Relaxed crystal structures

SrSnTe2 (P4/mmm), relaxed in r2SCAN:
{"group": "P4/mmm", "cell": {"a": 4.633, "c": 6.565}, "sites": [["Sn", "1a", 0, 0, 0], ["Sr", "1d", 0.5, 0.5, 0.5], ["Te", "1c", 0.5, 0.5, 0], ["Te", "1b", 0, 0, 0.5]]}

SrSnTe2 (P-3m1), relaxed in r2SCAN:
{"group": "P-3m1", "cell": {"a": 4.631, "c": 22.715}, "sites": [["Sn", "1a", 0, 0, 0], ["Te", "2d", "1/3", "2/3", 0.0791], ["Sn", "2d", "2/3", "1/3", 0.1577], ["Te", "2c", 0, 0, 0.2384], ["Sr", "2d", "1/3", "2/3", 0.3262], ["Te", "2d", "2/3", "1/3", 0.4131], ["Sr", "1b", 0, 0, 0.5]]}

SrSnTe2 (P-3m1), relaxed in r2SCANh:
{"group": "P-3m1", "cell": {"a": 4.623, "c": 22.717}, "sites": [["Sn", "1a", 0, 0, 0], ["Te", "2d", "1/3", "2/3", 0.0787], ["Sn", "2d", "2/3", "1/3", 0.158], ["Te", "2c", 0, 0, 0.238], ["Sr", "2d", "1/3", "2/3", 0.3261], ["Te", "2d", "2/3", "1/3", 0.413], ["Sr", "1b", 0, 0, 0.5]]}

SrSnTe2 (Pm), relaxed in r2SCAN:
{"group": "Pm", "cell": {"a": 4.735, "b": 4.619, "c": 6.657, "beta": 90.92}, "sites": [["Sn", "1a", 0.047, 0, 0.976], ["Sr", "1b", 0.4979, 0.5, 0.5074], ["Te", "1b", 0.4697, 0.5, 0.0043], ["Te", "1a", 0.001, 0, 0.5248]]}

SrSnTe2 (Pmn21), relaxed in r2SCAN:
{"group": "Pmn2_1", "cell": {"a": 4.607, "b": 13.205, "c": 4.701}, "sites": [["Sn", "2a", 0, 0.1214, 0.05], ["Te", "2a", 0, 0.8816, 0.981], ["Sr", "2a", 0, 0.6275, 0.0278], ["Te", "2a", 0, 0.371, 0.0291]]}

SrSnAs2 (R-3m), relaxed in r2SCAN:
{"group": "R-3m", "cell": {"a": 4.146, "c": 21.377}, "sites": [["Sr", "3a", 0, 0, 0], ["Sn", "3b", 0, 0, 0.5], ["As", "6c", 0, 0, 0.2373]]}
